Relaxed structures from a DFT study of randomly placed Si atoms on V sites in V3Si (Pm-3n); 6.2 per 100 lattice sites, or 8% of the V sites

They can include metastable forms, forms that only their symmetry keeps from distorting, and reference structures, such as a clean host or a free molecule. Many lattices were held, and may come from another functional. Learned potentials proposed many of the starting structures, and made any amorphous part.

A periodic cell (60 Si and 132 V atoms), relaxed in PBEsol with the lattice free:
192
Lattice="-0.0135 -9.3116 -9.3055 0.0245 -9.2912 9.2851 -13.9565 0.0082 -0.0285" pbc="T T T"
Si -9.352 -9.3 -9.313
Si -11.65 -11.616 -7.008
V -12.847 -9.253 -7.027
V -8.18 -9.298 -6.985
V -5.85 -9.296 -6.99
V -3.511 -9.322 -7.016
V -1.165 -9.261 -7
Si -7.044 -6.983 -6.954
V -10.533 -9.263 -6.942
V -4.657 -11.587 -5.855
V -4.743 -6.972 -5.851
V -9.328 -11.661 -5.848
V -0.017 -11.619 -5.827
V -9.376 -6.984 -5.774
Si -0.321 -6.99 -5.838
Si -9.307 -13.958 -4.667
Si -4.667 -13.76 -4.659
V -11.635 -12.774 -4.676
V -6.999 -12.791 -4.7
V -2.329 -12.8 -4.664
V -11.637 -10.516 -4.685
V -6.956 -10.466 -4.688
V -2.368 -10.467 -4.681
Si -9.243 -9.421 -4.692
Si -4.659 -9.328 -4.718
Si -11.61 -8.171 -4.684
V -2.356 -8.143 -4.665
Si -11.618 -5.822 -4.697
V -6.963 -5.818 -4.651
V -2.348 -5.805 -4.677
Si -0.082 -9.409 -4.636
V -6.974 -8.151 -4.617
V -13.819 -6.982 -3.556
V -9.301 -11.652 -3.505
V 0 -11.674 -3.503
V -4.656 -11.572 -3.49
Si -4.598 -6.989 -3.483
Si -9.053 -6.984 -3.445
V -12.823 -13.977 -2.358
V -5.813 -13.981 -2.352
V -3.503 -13.973 -2.359
Si -6.979 -11.675 -2.412
Si -11.631 -11.627 -2.361
Si -2.328 -11.625 -2.354
V -3.478 -9.265 -2.367
V -12.738 -9.246 -2.43
V -12.729 -4.711 -2.445
V -10.434 -4.677 -2.353
V -3.475 -4.675 -2.352
Si -7.053 -16.281 -2.287
V -10.472 -13.951 -2.343
V -8.143 -13.963 -2.344
V -1.17 -13.98 -2.344
V -10.435 -9.281 -2.342
V -8.138 -9.287 -2.33
V -5.81 -9.308 -2.334
V -1.142 -9.294 -2.331
Si -2.211 -6.975 -2.336
V -8.127 -4.667 -2.335
V -5.788 -4.659 -2.321
V -1.137 -4.652 -2.346
Si -11.633 -2.364 -2.295
Si -6.98 -2.321 -2.333
Si -6.915 -6.98 -2.229
Si -11.616 -6.98 -2.121
Si -13.945 -16.282 -1.271
V -9.356 -16.285 -1.192
V -9.294 -11.603 -1.185
V -4.665 -11.629 -1.183
V -0.002 -11.554 -1.199
V -13.929 -6.973 -1.236
V -0.003 -2.401 -1.201
V -9.314 -2.342 -1.191
V -4.643 -2.311 -1.179
V -4.652 -16.282 -1.121
V -9.277 -6.966 -1.118
V -4.59 -6.972 -1.109
V -11.681 -17.432 -0.103
V -11.686 -15.128 -0.074
V -11.611 -10.467 -0.075
Si -13.917 -9.269 -0.054
Si -4.61 -9.285 -0.083
Si -13.928 -4.675 -0.055
V -6.996 -17.446 -0.002
V -2.312 -17.42 -0.028
V -6.999 -15.11 -0.005
V -2.305 -15.13 -0.016
Si -9.323 -13.965 -0.014
Si -4.653 -13.955 -0.031
Si -0.006 -13.755 -0.034
V -11.612 -12.788 -0.037
V -6.978 -12.832 -0.017
V -2.342 -12.794 -0.034
Si -6.986 -10.466 -0.036
V -2.283 -10.46 -0.031
Si -9.339 -9.259 0.001
V -6.949 -8.103 0.025
V -2.281 -8.147 -0.022
V -11.594 -5.794 0.041
V -6.949 -5.812 0.008
V -2.3 -5.817 -0.039
Si -4.625 -4.654 0
Si -9.281 -4.634 -0.004
V -11.619 -3.481 -0.032
V -6.961 -3.484 -0.024
V -2.3 -3.497 -0.017
V -11.644 -1.158 0.004
V -7.003 -1.153 -0.025
V -2.34 -1.156 -0.032
Si -0.021 -0.198 -0.029
Si -4.668 -0.004 -0.001
V -11.618 -8.149 0.062
V -4.712 -16.277 1.121
Si -0.009 -16.275 1.112
V -9.279 -11.654 1.131
V -13.924 -11.575 1.131
V -4.642 -11.633 1.12
V -13.882 -6.975 1.134
V -9.306 -2.289 1.142
V -4.647 -2.336 1.133
V -9.28 -16.276 1.155
V -9.297 -6.967 1.156
V -4.61 -7.04 1.153
V -0.002 -2.371 1.165
Si -11.512 -16.279 2.131
Si -11.607 -11.679 2.223
Si -3.437 -9.456 2.184
Si -2.184 -6.908 2.243
Si -2.531 -16.278 2.288
V -12.814 -14.007 2.271
V -8.147 -13.957 2.309
V -1.137 -14.02 2.293
V -5.82 -13.94 2.298
V -3.492 -13.937 2.272
Si -2.244 -11.708 2.284
V -12.759 -9.291 2.302
V -10.448 -9.291 2.318
V -8.091 -9.286 2.302
V -1.092 -9.29 2.313
Si -11.596 -6.954 2.326
Si -7.03 -6.946 2.287
V -3.484 -4.666 2.327
V -12.783 -4.641 2.284
V -10.451 -4.626 2.306
V -8.125 -4.636 2.325
V -5.789 -4.645 2.33
V -1.154 -4.61 2.31
Si -6.977 -2.313 2.294
Si -2.324 -2.309 2.303
V -10.501 -13.998 2.362
Si -6.966 -11.646 2.364
V -5.776 -9.211 2.357
V -13.906 -11.611 3.447
V -4.631 -11.636 3.432
V -13.934 -6.951 3.446
V -9.316 -11.583 3.458
V -9.286 -6.958 3.485
Si -4.76 -6.807 3.492
Si -4.627 -13.908 4.577
Si -9.213 -13.836 4.599
Si -0.045 -13.845 4.647
V -11.605 -12.78 4.606
V -6.932 -12.775 4.642
V -2.319 -12.769 4.605
Si -11.606 -10.437 4.627
V -6.972 -10.447 4.638
V -2.326 -10.43 4.591
Si -9.219 -9.226 4.627
Si -0.059 -9.239 4.629
V -11.611 -8.082 4.605
V -6.915 -8.116 4.607
V -2.374 -8.122 4.575
V -11.628 -5.79 4.612
V -2.35 -5.826 4.604
Si -0.004 -4.643 4.629
Si -4.677 -9.456 4.697
V -6.955 -5.802 4.659
V -0.012 -6.959 5.715
V -4.635 -11.668 5.797
V -13.917 -11.56 5.753
V -9.302 -11.591 5.771
Si -4.679 -6.956 5.828
V -9.277 -6.949 5.792
Si -2.302 -11.609 6.936
V -12.796 -9.261 6.93
V -10.468 -9.277 6.937
V -8.135 -9.285 6.942
V -1.161 -9.256 6.928
Si -11.574 -6.955 6.871
Si -2.326 -6.966 6.943
V -5.798 -9.26 6.965
V -3.493 -9.263 6.951

A periodic cell (60 Si and 132 V atoms), relaxed in PBEsol with the lattice free:
192
Lattice="4.6439 -9.3 4.6475 13.9485 4.6535 -0.01 -0.0101 4.6538 13.96" pbc="T T T"
Si 13.96 4.582 0.037
V 13.987 2.311 1.186
V 9.261 2.378 1.151
Si 6.907 -2.323 2.255
V 1.156 0 2.335
V 3.456 -0.008 2.339
V 5.791 -0.027 2.303
V 8.13 0.004 2.339
V 10.434 -0.041 2.344
V 12.783 -0.025 2.325
V 15.125 -0.016 2.333
Si 6.831 2.276 2.26
Si 11.71 2.26 2.299
V 12.778 4.578 2.311
Si 2.332 -2.348 2.371
V 4.644 -2.29 3.452
Si 9.287 -2.348 3.451
V 13.933 -2.323 3.49
Si 9.407 2.252 3.5
V 13.996 2.297 3.533
V 4.601 2.381 3.453
Si 16.09 -1.198 4.436
Si 4.767 -4.572 4.529
V 6.946 -5.819 4.625
V 11.619 -5.794 4.648
Si 9.288 -4.834 4.629
Si 14.006 -4.625 4.598
V 7.028 -3.463 4.603
V 16.335 -3.496 4.647
V 11.568 -1.167 4.644
V 6.991 -1.135 4.632
Si 13.846 0.012 4.601
Si 4.663 0.1 4.587
V 2.306 1.163 4.648
V 6.985 1.216 4.62
V 7.002 3.514 4.595
V 11.613 3.476 4.642
Si 13.918 4.638 4.59
V 6.944 -8.143 4.656
V 11.627 -3.469 4.668
V 2.39 -1.204 4.692
Si 9.292 0.123 4.706
V 11.607 1.165 4.676
V 2.399 -3.562 4.835
V 9.204 -7.035 5.793
V 4.503 -6.89 5.803
Si 9.297 -2.34 5.817
V 13.928 -2.313 5.81
Si 4.802 -2.141 5.777
V 4.683 2.343 5.783
V 13.95 2.28 5.846
V 9.277 2.414 5.862
Si 12.754 -4.492 6.849
V 5.777 -4.575 6.927
V 8.102 -4.612 6.92
V 10.396 -4.632 6.943
V 5.824 0.005 6.938
V 3.54 0.062 6.949
Si 6.887 -6.954 6.956
V 15.087 -4.796 7.009
Si 16.212 -2.566 7.042
Si 6.975 -2.3 7.019
Si 11.638 -2.257 7.02
Si 2.31 -2.198 7.034
V 8.149 -0.001 6.967
V 10.446 -0.001 6.973
V 12.713 0.025 6.958
Si 1.17 0.071 6.974
Si 6.976 2.336 6.963
Si 11.598 2.345 6.982
Si 2.373 2.401 6.954
V 12.75 4.648 6.965
V 8.129 4.663 7.001
V 10.462 4.671 7.024
Si 15.059 0.031 7.086
Si 3.432 -4.683 7.216
V 4.563 -6.954 8.103
V 4.6 -2.415 8.114
V 13.974 -2.267 8.13
V 4.659 2.301 8.11
V 9.285 2.307 8.137
V 13.933 2.32 8.139
V 13.949 6.959 8.138
V 9.314 -2.324 8.182
V 6.951 -3.494 9.249
V 6.957 -5.812 9.265
Si 9.288 -4.633 9.28
V 11.628 -3.494 9.287
V 6.973 -1.167 9.285
V 11.6 -1.153 9.321
V 16.237 -1.153 9.308
V 2.325 -1.142 9.322
Si 4.652 -0.027 9.267
Si 9.283 0.004 9.316
V 6.959 1.146 9.3
V 2.324 1.151 9.274
V 11.611 1.169 9.291
V 16.265 1.176 9.32
V 2.334 3.476 9.308
V 6.973 3.491 9.291
V 11.616 3.495 9.299
Si 4.654 4.641 9.284
Si 9.28 4.65 9.326
V 11.61 5.812 9.326
Si 4.68 -4.665 9.397
Si 13.981 -4.538 9.412
V 16.272 -3.507 9.356
Si 13.883 0.018 9.374
Si 13.899 4.665 9.366
V 4.661 -2.331 10.441
V 4.632 2.302 10.447
V 13.941 2.339 10.412
V 4.628 -6.997 10.467
V 9.299 -2.326 10.46
V 13.946 -2.268 10.49
V 9.253 2.329 10.463
V 13.94 6.973 10.479
Si 6.976 -2.365 11.542
V 8.146 -4.633 11.616
V 10.467 -4.64 11.589
Si 11.619 -2.308 11.635
V 3.473 -0.002 11.576
V 5.81 -0.007 11.609
V 8.108 0.002 11.642
V 10.459 0.017 11.619
V 15.106 0.027 11.63
V 17.425 -0.015 11.628
Si 2.315 2.303 11.643
Si 6.943 2.333 11.608
Si 11.54 2.339 11.577
Si 16.342 2.324 11.578
V 3.483 4.627 11.614
V 15.087 4.629 11.641
V 5.799 4.664 11.611
V 8.117 4.658 11.633
V 10.451 4.661 11.622
Si 11.622 6.986 11.649
V 5.816 -4.652 11.651
Si 16.264 -2.314 11.651
V 12.781 0.029 11.663
V 12.775 4.646 11.657
V 4.68 -2.339 12.785
V 9.285 -2.315 12.803
V 13.937 -2.329 12.808
V 4.64 2.335 12.772
V 9.259 2.343 12.795
Si 13.944 2.336 12.783
V 9.297 7.012 12.821
V 13.937 6.969 12.792
V 6.971 -3.533 13.924
V 11.59 -3.47 13.949
Si 6.965 -1.159 13.93
Si 4.57 0.032 13.9
V 6.965 1.209 13.932
V 11.662 1.193 13.939
V 16.286 1.168 13.913
V 6.967 3.495 13.943
V 16.234 3.477 13.927
Si 4.621 4.616 13.948
Si 4.652 -4.665 13.963
V 16.275 -1.156 13.974
V 11.636 -1.137 13.973
Si 13.959 -0.059 14.011
Si 9.365 0.056 13.951
V 2.29 1.143 14
V 2.304 3.47 13.961
V 11.596 3.5 13.964
Si 9.277 4.691 13.961
Si 13.924 4.71 14.011
V 6.944 5.825 13.951
V 11.605 5.808 13.966
V 11.623 8.142 13.992
V 4.636 -2.306 15.046
V 9.307 2.365 15.047
V 9.308 -2.294 15.094
V 13.945 -2.335 15.132
V 4.605 2.286 15.113
V 13.939 2.332 15.151
V 3.5 -0.018 16.24
V 5.809 -0.03 16.199
Si 11.662 2.328 16.242
Si 16.221 2.288 16.172
V 5.81 -4.671 16.277
Si 7.038 -2.371 16.28
Si 11.626 -2.305 16.279
V 8.14 0.047 16.297
V 10.455 0.04 16.29
V 12.779 0.032 16.293
V 15.118 0.008 16.277
V 17.443 0.03 16.288
Si 4.778 -2.442 17.411
V 9.302 -2.377 17.417

A periodic cell (60 Si and 132 V atoms), relaxed in PBEsol with the lattice free:
192
Lattice="0.004 -9.3261 -9.3148 0.0035 -9.2709 9.2596 -13.9626 -4.6436 -0.0134" pbc="T T T"
V -4.643 -11.636 -8.168
V -9.291 -11.667 -8.149
Si -6.974 -11.682 -7.07
V -12.744 -13.97 -6.986
V -10.465 -13.958 -6.969
V -8.124 -13.979 -7.015
Si -2.393 -11.693 -6.996
Si -11.623 -11.634 -6.989
V -5.806 -9.31 -6.979
V -3.495 -9.281 -6.98
Si -1.12 -9.288 -7.024
V -0.019 -11.603 -5.879
V -9.285 -11.63 -5.821
V -4.65 -11.634 -5.85
V 0.004 -6.963 -5.808
V -2.315 -10.451 -4.773
Si -13.935 -18.598 -4.656
V -11.627 -17.497 -4.732
Si -11.606 -15.129 -4.662
V -6.962 -15.09 -4.685
Si -9.218 -13.925 -4.676
Si -4.638 -13.947 -4.674
V -11.559 -12.756 -4.676
V -6.942 -12.825 -4.667
V -2.317 -12.774 -4.714
V -11.681 -10.475 -4.67
Si -6.993 -10.462 -4.679
Si -9.381 -9.266 -4.673
Si -4.656 -9.279 -4.681
V -6.998 -8.089 -4.667
V -2.307 -5.758 -4.687
Si -13.89 -13.932 -4.626
Si -2.409 -8.099 -4.52
V -13.914 -16.272 -3.564
V -9.286 -16.298 -3.544
V -4.648 -16.266 -3.523
V -9.3 -11.628 -3.514
V -4.636 -11.608 -3.516
V -9.312 -6.979 -3.497
V -4.647 -6.96 -3.503
V -0.012 -6.981 -3.512
Si -2.294 -11.567 -2.464
V -12.784 -18.61 -2.387
V -10.462 -18.628 -2.373
V -8.136 -18.569 -2.374
Si -2.316 -16.29 -2.357
V -12.777 -13.964 -2.352
V -10.465 -13.956 -2.38
V -5.798 -13.951 -2.372
V -3.459 -13.944 -2.381
V -1.143 -13.948 -2.351
V -10.466 -9.293 -2.36
V -8.139 -9.334 -2.38
V -5.829 -9.321 -2.39
V -3.5 -9.273 -2.373
Si -5.805 -4.646 -2.354
Si -11.621 -16.33 -2.319
Si -6.977 -16.229 -2.302
V -8.139 -13.946 -2.35
Si -6.955 -11.679 -2.277
Si -11.632 -11.624 -2.349
V -12.796 -9.306 -2.341
V -1.171 -9.299 -2.337
Si -11.641 -6.983 -2.338
Si -7.026 -7.043 -2.347
Si -2.327 -6.938 -2.263
V -1.164 -4.654 -2.343
V -3.435 -4.649 -2.32
V -9.31 -16.279 -1.212
V -4.636 -16.309 -1.218
V 0.004 -16.282 -1.198
V -13.957 -11.641 -1.195
V -9.289 -11.645 -1.19
V -4.565 -11.63 -1.22
V 0 -11.622 -1.215
V -9.311 -6.977 -1.174
V -4.658 -6.933 -1.188
V -0.008 -2.327 -1.136
Si -2.156 -12.802 -0.172
V -11.604 -19.779 -0.062
V -6.989 -19.762 -0.094
Si -13.871 -18.652 -0.06
V -2.32 -15.151 -0.06
Si -4.717 -14.054 -0.109
V -11.653 -12.796 -0.056
Si -13.93 -9.325 -0.075
Si -9.272 -9.304 -0.091
Si -4.711 -9.242 -0.131
Si -2.45 -1.187 -0.143
V -11.602 -22.095 -0.021
Si -9.301 -18.606 -0.043
Si -4.72 -18.566 -0.042
V -11.61 -17.442 -0.028
V -6.994 -17.441 -0.013
V -2.315 -17.438 0.008
V -11.658 -15.123 -0.04
V -7.001 -15.112 -0.033
Si -9.328 -13.959 -0.033
V -6.999 -12.796 -0.015
V -11.623 -10.459 0.002
V -6.984 -10.457 0.001
V -2.391 -10.449 -0.046
Si -0.019 -9.318 -0.027
V -11.648 -8.154 -0.018
V -2.365 -8.177 0.015
V -6.987 -8.137 -0.047
V -11.621 -5.817 -0.012
V -6.974 -5.804 -0.041
V -2.331 -5.822 0.022
Si -9.293 -4.655 -0.004
Si -4.606 -4.643 0.05
V -6.954 -3.492 -0.045
V -2.305 -3.525 0
V -13.952 -16.277 1.097
V -9.304 -16.286 1.122
V -4.648 -16.276 1.113
V -0.015 -16.309 1.148
V -9.321 -11.612 1.129
Si -4.904 -11.636 1.107
V -4.653 -6.989 1.15
V -0.018 -6.985 1.146
V -0.008 -2.368 1.138
V -9.285 -6.99 1.155
Si -2.367 -16.123 2.238
V -5.804 -13.933 2.244
V -3.477 -13.825 2.187
Si -6.972 -6.937 2.246
V -12.803 -18.608 2.265
V -10.456 -18.587 2.276
V -8.13 -18.59 2.288
Si -11.618 -16.285 2.281
Si -6.974 -16.253 2.281
V -12.814 -13.974 2.278
V -10.47 -13.961 2.284
V -8.149 -13.925 2.3
V -1.159 -13.907 2.264
Si -11.688 -11.693 2.28
Si -7.066 -11.625 2.337
V -12.802 -9.283 2.299
Si -10.455 -9.332 2.272
V -8.101 -9.276 2.312
V -5.832 -9.332 2.285
V -1.135 -9.279 2.293
Si -11.657 -6.959 2.251
Si -2.335 -6.955 2.326
V -3.539 -4.666 2.34
V -5.815 -4.637 2.324
Si -1.182 -4.644 2.286
Si -2.205 -11.582 2.377
Si -3.488 -9.184 2.406
V -13.917 -16.237 3.44
V -9.293 -16.245 3.443
V -4.628 -16.217 3.428
V -4.624 -11.543 3.444
V -9.332 -11.618 3.451
V -9.311 -6.983 3.46
V -4.681 -6.965 3.485
V -0.014 -6.934 3.451
Si -4.588 -13.896 4.504
V -11.65 -17.41 4.601
V -11.641 -15.094 4.601
V -6.937 -15.083 4.608
Si -13.954 -13.92 4.604
Si -9.315 -13.936 4.608
Si 0 -13.906 4.601
V -11.646 -12.764 4.604
V -6.985 -12.77 4.617
V -2.311 -12.747 4.597
V -6.955 -10.484 4.614
V -11.652 -10.438 4.584
V -2.32 -10.412 4.629
Si -6.994 -8.121 4.619
V -2.314 -8.108 4.639
V -2.342 -5.788 4.64
Si -9.313 -9.341 4.671
Si -4.633 -9.303 4.689
V -9.3 -11.628 5.772
V -4.651 -11.619 5.76
V -0.009 -11.596 5.787
V -0.001 -6.962 5.789
V -12.796 -13.926 6.913
V -10.463 -13.93 6.937
V -8.182 -13.926 6.928
Si -11.639 -11.611 6.935
Si -2.326 -11.64 6.875
Si -7.025 -11.535 6.927
V -5.828 -9.268 6.942
V -1.165 -9.274 6.946
V -3.503 -9.309 6.964
V -9.312 -11.596 8.094
V -4.646 -11.591 8.084
Si -13.852 -13.892 9.196

A periodic cell (48 Si and 144 V atoms), relaxed in PBEsol with the lattice free:
192
Lattice="0.0012 -9.2974 -9.297 0.0014 -9.297 9.2966 -13.9428 0.0019 -0.0002" pbc="T T T"
V -12.778 -9.295 -6.974
V -10.454 -9.295 -6.974
V -8.131 -9.296 -6.974
V -5.807 -9.296 -6.973
V -3.483 -9.297 -6.974
V -1.159 -9.297 -6.973
Si -11.618 -6.971 -6.973
Si -6.971 -6.972 -6.973
Si -2.323 -6.973 -6.973
V -9.293 -11.62 -5.809
V -4.646 -11.621 -5.809
V 0.002 -11.621 -5.809
V -9.294 -6.972 -5.809
V -4.646 -6.972 -5.809
V 0.001 -6.973 -5.809
V -11.618 -12.783 -4.649
V -6.97 -12.784 -4.649
V -2.323 -12.784 -4.649
V -11.619 -10.458 -4.65
V -6.971 -10.459 -4.649
V -2.324 -10.46 -4.649
Si -9.296 -9.296 -4.648
Si -4.648 -9.297 -4.648
Si 0 -9.298 -4.648
V -11.619 -8.134 -4.649
V -6.971 -8.135 -4.649
V -2.323 -8.136 -4.649
V -11.619 -5.81 -4.65
V -6.972 -5.811 -4.65
V -2.324 -5.811 -4.649
Si -9.296 -4.648 -4.649
Si -4.649 -4.648 -4.648
Si -0.001 -4.649 -4.648
V -9.293 -11.62 -3.486
V -4.645 -11.621 -3.486
V 0.002 -11.621 -3.486
V -9.293 -6.971 -3.486
V -4.646 -6.972 -3.486
V 0.002 -6.973 -3.486
V -12.778 -13.944 -2.326
V -10.454 -13.944 -2.325
V -8.13 -13.945 -2.326
V -5.806 -13.945 -2.325
V -3.482 -13.945 -2.326
V -1.159 -13.945 -2.325
Si -11.618 -11.62 -2.324
Si -6.97 -11.621 -2.324
Si -2.323 -11.621 -2.324
V -12.778 -9.295 -2.326
V -10.454 -9.295 -2.325
V -8.131 -9.296 -2.326
V -5.807 -9.296 -2.325
V -3.483 -9.296 -2.326
V -1.159 -9.296 -2.325
Si -11.618 -6.971 -2.324
Si -6.971 -6.972 -2.324
Si -2.323 -6.972 -2.324
V -12.779 -4.647 -2.326
V -10.455 -4.646 -2.325
V -8.132 -4.647 -2.326
V -5.807 -4.647 -2.325
V -3.484 -4.648 -2.326
V -1.16 -4.648 -2.325
Si -11.619 -2.323 -2.324
Si -6.971 -2.324 -2.324
Si -2.324 -2.324 -2.324
V -9.293 -16.269 -1.161
V -4.645 -16.269 -1.161
V 0.003 -16.27 -1.161
V -9.293 -11.62 -1.161
V -4.646 -11.621 -1.161
V 0.002 -11.621 -1.161
V -9.294 -6.971 -1.161
V -4.646 -6.972 -1.161
V 0.001 -6.973 -1.161
V -9.294 -2.323 -1.161
V -4.647 -2.324 -1.161
V 0.001 -2.324 -1.161
V -11.617 -17.431 -0.001
V -6.97 -17.432 -0.001
V -2.322 -17.433 0
V -11.618 -15.107 -0.001
V -6.97 -15.108 -0.001
V -2.323 -15.108 -0.001
Si -9.295 -13.945 0
Si -4.647 -13.945 0
Si 0 -13.946 0
V -11.618 -12.783 -0.001
V -6.97 -12.784 0
V -2.323 -12.784 0
V -11.619 -10.458 -0.001
V -6.971 -10.459 -0.001
V -2.323 -10.459 -0.001
Si -9.296 -9.296 0
Si -4.648 -9.297 0
Si 0 -9.297 0
V -11.619 -8.134 0
V -6.971 -8.135 0
V -2.323 -8.135 0
V -11.619 -5.809 -0.001
V -6.972 -5.81 -0.001
V -2.324 -5.811 -0.001
Si -9.296 -4.648 0
Si -4.649 -4.648 0
Si -0.001 -4.649 0
V -11.619 -3.486 0
V -6.972 -3.486 0
V -2.324 -3.487 0
V -11.62 -1.161 -0.001
V -6.972 -1.162 -0.001
V -2.325 -1.162 -0.001
Si -9.297 0.001 0
Si -4.649 0 0
Si -0.002 0 0
V -9.292 -16.268 1.162
V -4.645 -16.269 1.162
V 0.003 -16.27 1.162
V -9.293 -11.62 1.162
V -4.645 -11.62 1.162
V 0.002 -11.621 1.162
V -9.293 -6.971 1.162
V -4.646 -6.972 1.162
V 0.002 -6.972 1.163
V -9.294 -2.323 1.162
V -4.647 -2.323 1.163
V 0.001 -2.324 1.163
V -12.777 -13.944 2.322
V -10.454 -13.944 2.323
V -8.13 -13.945 2.322
V -5.806 -13.945 2.323
V -3.482 -13.945 2.322
V -1.159 -13.945 2.323
Si -11.618 -11.62 2.324
Si -6.97 -11.621 2.324
Si -2.322 -11.621 2.324
V -12.778 -9.295 2.322
V -10.454 -9.295 2.323
V -8.131 -9.296 2.322
V -5.807 -9.296 2.323
V -3.483 -9.296 2.323
V -1.159 -9.296 2.324
Si -11.618 -6.971 2.324
Si -6.971 -6.972 2.324
Si -2.323 -6.972 2.324
V -12.779 -4.646 2.323
V -10.455 -4.646 2.323
V -8.132 -4.647 2.323
V -5.807 -4.647 2.324
V -3.484 -4.648 2.323
V -1.16 -4.648 2.324
Si -11.619 -2.322 2.324
Si -6.971 -2.323 2.324
Si -2.324 -2.324 2.324
V -9.293 -11.62 3.487
V -4.646 -11.621 3.488
V 0.002 -11.621 3.488
V -9.294 -6.971 3.488
V -4.646 -6.972 3.488
V 0.001 -6.973 3.488
V -11.618 -12.783 4.648
V -6.97 -12.783 4.648
V -2.323 -12.784 4.648
V -11.619 -10.458 4.647
V -6.971 -10.459 4.647
V -2.323 -10.459 4.647
Si -9.295 -9.296 4.648
Si -4.648 -9.297 4.648
Si 0 -9.297 4.648
V -11.619 -8.134 4.648
V -6.971 -8.135 4.648
V -2.323 -8.135 4.648
V -11.619 -5.809 4.647
V -6.972 -5.81 4.647
V -2.324 -5.811 4.648
Si -9.296 -4.647 4.648
Si -4.649 -4.648 4.649
Si -0.001 -4.649 4.649
V -9.293 -11.62 5.811
V -4.645 -11.62 5.811
V 0.002 -11.621 5.811
V -9.293 -6.971 5.811
V -4.646 -6.972 5.811
V 0.002 -6.972 5.811
V -12.778 -9.295 6.971
V -10.454 -9.295 6.972
V -8.131 -9.296 6.971
V -5.806 -9.296 6.972
V -3.483 -9.296 6.971
V -1.159 -9.296 6.972
Si -11.618 -6.971 6.972
Si -6.971 -6.972 6.972
Si -2.323 -6.972 6.973
